Relaxed point defects in Hf2TiN3 (I4/mmm)

Each is one defect in a periodic cell, named by the atoms that it adds and removes. Nearby atoms may have rearranged, and its site needn't be the most stable one. Unless it was free, the lattice is the bulk crystal's, which may come from another functional.

One interstitial H atom (HHf18N27Ti9), relaxed in r2SCAN with the lattice free:
55
Lattice="-9.4342 0 0 0 -9.4585 0 4.7171 4.7292 6.7118" pbc="T T T"
N -7.858 -7.893 0.004
N -4.711 -7.893 0.004
Ti -9.405 -6.282 0.001
Ti -6.285 -6.254 0.015
Ti -3.164 -6.282 0.001
N -7.872 -4.73 0.005
N -4.697 -4.73 0.005
N -1.568 -4.73 0.005
Ti -9.405 -3.179 0.001
Ti -6.285 -3.207 0.015
Ti -3.164 -3.179 0.001
N -7.858 -1.568 0.004
N -4.711 -1.568 0.004
Ti -3.097 -0.001 0.018
Ti -0.038 -0.001 0.018
H -1.568 -0.001 0.96
Hf -7.856 -7.882 2.137
Hf -4.713 -7.882 2.137
Hf -1.568 -7.899 2.122
Hf -7.849 -4.73 2.144
Hf -4.72 -4.73 2.144
Hf -1.568 -4.73 2.141
Hf -7.856 -1.579 2.137
Hf -4.713 -1.579 2.137
Hf -1.568 -1.561 2.122
N -3.133 -6.313 2.248
N -0.002 -6.313 2.248
N -3.133 -3.148 2.248
N -0.002 -3.148 2.248
N -6.285 -0.001 2.245
N -6.285 -6.312 2.256
N -6.285 -3.149 2.256
N -3.207 -0.001 2.325
N 0.072 -0.001 2.325
N -4.713 -4.73 4.473
N -1.568 -4.73 4.469
N 1.578 -4.73 4.473
N -4.713 -1.578 4.472
N -1.568 -1.582 4.459
N 1.577 -1.578 4.472
N -4.713 1.576 4.472
N -1.568 1.58 4.459
N 1.577 1.576 4.472
Hf -3.14 -3.154 4.584
Hf 0.004 -3.154 4.584
Hf 3.149 -3.15 4.57
Hf -3.136 -0.001 4.574
Hf 0 -0.001 4.574
Hf 3.149 -0.001 4.579
Hf 3.149 3.148 4.57
Hf -3.14 3.152 4.584
Hf 0.004 3.152 4.584
Ti -1.568 -4.73 6.707
N 3.149 -2.966 6.664
N 3.149 2.963 6.664

One interstitial F atom (FHf24N36Ti12), relaxed in r2SCAN with the lattice free:
73
Lattice="6.3212 -6.3476 0 7.9123 1.5977 -6.6756 15.8247 3.1955 0" pbc="T T T"
N 18.99 -3.168 -6.67
N 15.879 -3.125 -6.673
Ti 20.546 -1.653 -6.664
Ti 23.68 -1.666 -6.673
Ti 26.525 -1.605 -6.669
N 9.559 0.042 -6.674
N 25.242 -0.028 -6.674
Ti 8.276 1.619 -6.669
Ti 11.121 1.68 -6.673
Ti 14.255 1.667 -6.664
N 18.922 3.138 -6.673
N 15.811 3.182 -6.67
F 28.473 -1.569 -6.152
Hf 12.659 -3.151 -4.64
Hf 12.67 0.017 -4.559
Hf 22.131 -0.003 -4.559
Hf 22.142 3.165 -4.64
Hf 15.824 -3.153 -4.52
Hf 18.996 -3.156 -4.507
N 11.09 -1.594 -4.453
N 14.233 -1.584 -4.455
Hf 9.491 -0.007 -4.529
Hf 15.822 0.01 -4.537
Hf 18.979 0.004 -4.537
Hf 25.31 0.021 -4.529
N 20.568 1.598 -4.455
N 23.711 1.607 -4.453
Hf 15.805 3.17 -4.507
Hf 18.977 3.167 -4.52
N 17.406 -1.577 -4.441
N 20.563 -1.575 -4.425
N 23.711 -1.579 -4.447
N 26.824 -1.577 -4.406
N 7.977 1.591 -4.406
N 11.09 1.593 -4.447
N 14.238 1.589 -4.425
N 17.395 1.591 -4.441
N 12.649 -3.179 -2.278
N 6.328 -0.003 -2.278
Hf 11.074 -4.753 -2.159
N 9.486 -3.172 -2.237
N 15.808 -3.18 -2.227
N 19.005 -3.173 -2.167
N 9.491 -0.009 -2.237
N 12.643 -0.021 -2.242
N 15.814 -0.013 -2.244
N 18.987 0.026 -2.244
N 22.158 0.035 -2.242
Hf 7.902 1.571 -2.159
N 15.796 3.187 -2.167
N 18.993 3.193 -2.227
Hf 7.903 -4.755 -2.148
Hf 4.755 -1.566 -2.132
Hf 7.908 -1.582 -2.145
Hf 11.068 -1.6 -2.145
Hf 14.221 -1.616 -2.132
Hf 17.41 -1.579 -2.142
Hf 20.572 -1.523 -2.097
Hf 14.229 1.536 -2.097
Hf 11.074 1.574 -2.148
Hf 17.391 1.593 -2.142
N 4.744 -4.185 -0.064
N 14.232 1.003 -0.064
Ti 6.448 -3.157 -0.011
Ti 9.492 -3.219 -0.001
N 14.213 -1.705 -0.009
N 11.055 -1.641 -0.004
N 4.763 -1.477 -0.009
N 7.921 -1.541 -0.004
Ti 9.484 0.037 -0.001
Ti 12.528 -0.025 -0.011
Ti 15.953 -0.024 -0.017
Ti 18.848 0.038 -0.017

One interstitial C atom (CHf24N36Ti12), relaxed in r2SCAN with the lattice free:
73
Lattice="6.3421 -6.313 0 -1.587 -7.8927 -6.6912 3.174 15.7854 0" pbc="T T T"
N 3.238 -12.614 -6.687
Ti 4.835 -11.094 -6.687
N 0.099 -9.46 -6.687
N 3.21 -9.459 -6.687
Ti 1.561 -7.86 -6.687
Ti -1.404 -7.782 -6.687
Ti 4.809 -7.826 -6.687
N 0.095 -6.265 -6.687
N 3.194 -6.334 -6.687
Ti 1.598 -4.768 -6.687
Ti 4.818 -4.814 -6.687
N -0.005 -3.166 -6.687
N 3.138 -3.198 -6.687
N 6.375 -3.141 -6.687
Ti 4.734 -1.822 -6.687
Ti 1.468 -1.554 -6.687
N 0.018 0.009 -6.687
N 3.015 -0.015 -6.687
N 5.515 -0.022 -6.687
C 6.913 0.026 -6.687
Ti 1.489 1.597 -6.687
Ti 4.733 1.783 -6.687
N 3.17 3.112 -6.687
Ti 1.783 4.684 -6.687
Ti 4.742 4.702 -6.687
Hf 3.202 -9.477 -4.561
Hf 3.177 -0.013 -4.58
Hf 6.35 -0.005 -4.602
Hf 6.369 3.147 -4.558
N 4.777 -11.05 -4.451
Hf 0.034 -6.3 -4.532
Hf 3.194 -6.31 -4.547
Hf 0.025 -3.158 -4.546
Hf 3.178 -3.165 -4.545
Hf 6.35 -3.155 -4.548
N 1.602 -1.58 -4.453
Hf 0.012 -0.017 -4.528
N 1.604 1.575 -4.458
Hf 3.21 3.159 -4.534
Hf 3.208 6.317 -4.547
N 1.62 -7.893 -4.446
N 4.771 -7.901 -4.421
N 1.607 -4.74 -4.445
N 4.775 -4.742 -4.448
N 4.755 -1.6 -4.442
N 4.766 1.583 -4.439
N 1.623 4.722 -4.436
N 4.791 4.742 -4.447
N 1.632 7.902 -4.435
N 6.358 -0.008 -2.262
N 3.179 -6.31 -2.243
N 0.036 -3.171 -2.247
N 3.204 -3.15 -2.235
N 6.364 -3.157 -2.232
N 0.045 0.009 -2.248
N 3.207 -0.001 -2.236
Hf 1.621 1.593 -2.151
N 3.194 3.153 -2.238
N 6.362 3.151 -2.234
N 3.189 6.313 -2.229
N 6.342 6.293 -2.241
Hf 1.599 7.876 -2.155
N 3.191 9.467 -2.224
Hf 4.782 -4.746 -2.125
Hf 1.621 -1.576 -2.136
Hf 4.789 -1.584 -2.122
Hf 4.781 1.583 -2.136
Hf 1.612 4.735 -2.137
Hf 4.765 4.727 -2.138
Hf 7.937 4.738 -2.135
Hf 4.764 7.88 -2.103
Hf 7.937 7.888 -2.081
Hf 4.797 11.051 -2.148

One interstitial B atom (BHf24N36Ti12), relaxed in r2SCAN with the lattice free:
73
Lattice="6.3203 -6.3346 0 7.905 1.5883 -6.7048 15.81 3.1766 0" pbc="T T T"
Hf 22.149 -0.017 -4.667
Hf 12.65 -3.173 -4.567
Hf 15.831 -3.195 -4.575
Hf 18.985 -3.202 -4.576
Hf 9.511 -0.019 -4.576
Hf 12.642 -0.025 -4.573
Hf 15.815 -0.012 -4.553
Hf 18.991 -0.028 -4.576
Hf 25.31 0.012 -4.576
Hf 18.974 3.149 -4.57
Hf 22.158 3.154 -4.581
Hf 22.129 -3.144 -4.531
N 11.084 -1.599 -4.477
N 17.391 -1.606 -4.473
N 20.534 -1.588 -4.456
N 23.758 -1.575 -4.462
N 26.891 -1.597 -4.476
N 14.223 1.536 -4.456
N 7.919 1.565 -4.476
N 11.084 1.564 -4.47
N 20.574 1.568 -4.482
N 23.72 1.572 -4.483
N 14.24 -1.604 -4.45
N 17.411 1.549 -4.448
N 9.486 -3.195 -2.261
N 12.629 -3.176 -2.279
N 15.853 -3.163 -2.272
N 18.986 -3.186 -2.259
N 6.318 -0.052 -2.278
N 9.506 -0.039 -2.287
N 12.669 -0.02 -2.252
N 15.815 -0.016 -2.252
N 18.989 -0.011 -2.257
N 22.145 -0.016 -2.285
N 15.824 3.153 -2.258
N 18.989 3.153 -2.264
Hf 7.926 -4.783 -2.16
Hf 11.08 -4.79 -2.158
Hf 14.224 -4.732 -2.203
Hf 4.737 -1.613 -2.161
Hf 7.91 -1.6 -2.181
Hf 11.086 -1.616 -2.159
Hf 17.405 -1.577 -2.158
Hf 20.555 -1.585 -2.167
Hf 11.069 1.561 -2.165
Hf 14.253 1.566 -2.153
Hf 17.416 1.569 -2.159
Hf 14.244 -1.605 -2.068
N 7.911 -4.776 -0.015
N 10.96 -4.835 -0.015
N 4.786 -4.738 -0.015
N 14.254 -3.58 -0.015
Ti 12.378 -3.293 -0.015
Ti 16.127 -3.257 -0.015
Ti 6.363 -3.235 -0.015
Ti 9.401 -3.138 -0.015
Ti 19.087 -3.119 -0.015
Ti 22.087 -3.118 -0.015
N 7.877 -1.656 -0.015
N 1.608 -1.57 -0.015
N 4.745 -1.627 -0.015
N 11.081 -1.612 -0.015
N 17.409 -1.597 -0.015
N 14.246 -1.154 -0.015
Ti 6.397 -0.148 -0.015
Ti 9.477 -0.149 -0.015
Ti 18.994 -0.089 -0.015
Ti 3.126 -0.026 -0.015
Ti 12.591 0.065 -0.015
Ti 15.876 0.108 -0.015
B 7.889 1.337 -0.015
N 11.166 1.55 -0.015
N 14.244 1.631 -0.015

One interstitial O atom (Hf24N36OTi12), relaxed in r2SCAN with the lattice free:
73
Lattice="6.3186 -6.3491 0 7.909 1.5979 -6.6766 15.818 3.1959 0" pbc="T T T"
N 18.981 -3.157 -6.673
Ti 20.533 -1.658 -6.654
Ti 23.666 -1.677 -6.673
Ti 26.583 -1.593 -6.653
Ti 8.21 1.628 -6.653
Ti 11.126 1.712 -6.673
Ti 14.259 1.693 -6.654
N 15.812 3.193 -6.673
O 28.465 -1.559 -6.139
Hf 12.652 -3.2 -4.707
Hf 22.141 3.235 -4.707
Hf 12.668 0.017 -4.568
Hf 22.125 0.018 -4.568
Hf 15.82 -3.141 -4.524
Hf 18.992 -3.144 -4.505
N 11.091 -1.587 -4.46
N 14.229 -1.578 -4.464
N 23.701 -1.565 -4.451
Hf 9.486 0.001 -4.538
Hf 15.826 0.023 -4.538
Hf 18.967 0.012 -4.538
Hf 25.306 0.034 -4.538
N 11.091 1.6 -4.451
N 20.563 1.613 -4.464
N 23.701 1.622 -4.46
Hf 15.8 3.179 -4.505
Hf 18.972 3.176 -4.524
N 10.969 -4.765 -4.371
N 17.4 -1.569 -4.444
N 20.562 -1.558 -4.422
N 8.006 1.604 -4.371
N 14.231 1.594 -4.422
N 17.392 1.604 -4.444
N 12.649 -3.172 -2.28
N 6.336 -3.142 -2.251
N 6.326 0.011 -2.28
N 12.638 -0.019 -2.251
N 15.808 -0.01 -2.256
N 18.984 0.045 -2.256
Hf 7.902 -4.741 -2.152
Hf 11.075 -4.742 -2.164
N 9.48 -3.162 -2.239
N 15.811 -3.169 -2.224
N 19.001 -3.166 -2.17
N 22.11 -3.148 -2.17
Hf 7.909 -1.56 -2.157
Hf 11.065 -1.601 -2.157
N 3.163 0.008 -2.224
N 9.495 0.001 -2.239
Hf 7.9 1.582 -2.164
Hf 11.073 1.58 -2.152
Hf 14.217 -1.613 -2.137
Hf 17.412 -1.565 -2.142
Hf 4.758 -1.547 -2.137
Hf 20.562 -1.518 -2.101
Hf 14.23 1.553 -2.101
Hf 17.381 1.6 -2.142
N 4.751 -4.093 -0.089
N 14.223 0.932 -0.089
N 7.954 -4.728 -0.001
Ti 6.459 -3.157 -0.016
Ti 9.493 -3.21 -0.003
N 14.211 -1.73 -0.015
N 11.057 -1.628 -0.01
N 17.337 -1.63 -0.002
N 1.638 -1.531 -0.002
N 7.917 -1.533 -0.01
N 4.764 -1.431 -0.015
Ti 9.482 0.049 -0.003
Ti 12.515 -0.004 -0.016
Ti 15.954 -0.012 -0.025
Ti 18.839 0.047 -0.025
N 11.021 1.567 -0.001

One interstitial Fe atom (FeHf24N36Ti12, net moment 0.5 μB), relaxed in r2SCAN with the lattice free:
73
Lattice="6.3198 -6.3504 0 7.9038 1.5916 -6.7003 15.8077 3.1833 0" pbc="T T T"
Ti 14.251 -4.36 -6.692
N 19.002 -3.152 -6.692
N 15.873 -3.088 -6.692
Ti 23.733 -1.693 -6.692
Ti 11.195 -1.555 -6.692
Ti 14.179 -1.569 -6.692
Ti 17.428 -1.619 -6.692
Ti 20.506 -1.609 -6.692
Ti 26.782 -1.558 -6.692
N 22.019 -0.081 -6.692
N 12.669 0.03 -6.692
N 15.812 0.025 -6.692
N 18.925 -0.006 -6.692
N 25.365 -0.046 -6.692
N 28.395 0.034 -6.692
N 9.783 0.101 -6.692
Ti 23.697 1.109 -6.692
Ti 14.188 1.611 -6.692
Ti 17.404 1.644 -6.692
Ti 20.424 1.607 -6.692
Ti 11.181 1.666 -6.692
Fe 23.719 3.008 -6.692
N 15.786 3.151 -6.692
N 18.977 3.179 -6.692
N 21.849 3.244 -6.692
Hf 9.46 0.012 -4.579
Hf 15.812 0.005 -4.555
Hf 18.961 0.011 -4.554
Hf 22.153 3.178 -4.574
N 11.069 -4.771 -4.454
Hf 12.648 -3.159 -4.539
Hf 15.823 -3.161 -4.536
Hf 18.977 -3.16 -4.541
N 11.054 -1.573 -4.461
N 14.228 -1.565 -4.453
N 17.394 -1.576 -4.454
Hf 12.645 0.018 -4.545
Hf 22.099 -0.008 -4.532
Hf 25.293 -0.001 -4.527
N 11.068 1.595 -4.453
N 20.553 1.599 -4.459
Hf 15.805 3.183 -4.547
Hf 18.966 3.169 -4.541
N 14.227 -4.685 -4.423
N 20.537 -1.584 -4.448
N 23.708 -1.593 -4.449
N 23.704 1.506 -4.413
N 14.231 1.594 -4.436
N 17.38 1.593 -4.434
N 22.13 -3.094 -2.261
N 15.8 -0.086 -2.271
N 6.324 -3.157 -2.231
N 9.49 -3.168 -2.23
N 12.634 -3.175 -2.236
N 15.804 -3.185 -2.235
N 18.973 -3.18 -2.23
Hf 14.195 -1.6 -2.152
Hf 17.389 -1.593 -2.157
N 3.165 0.003 -2.231
N 6.327 0.002 -2.248
N 9.476 0.001 -2.25
N 12.649 0.007 -2.225
N 18.958 0.019 -2.223
Hf 7.919 -4.752 -2.148
Hf 11.073 -4.751 -2.143
Hf 4.741 -1.573 -2.14
Hf 7.908 -1.587 -2.129
Hf 11.058 -1.58 -2.13
Hf 20.552 -1.567 -2.145
Hf 7.901 1.592 -2.137
Hf 11.062 1.577 -2.143
Hf 14.249 1.586 -2.11
Hf 17.364 1.604 -2.105
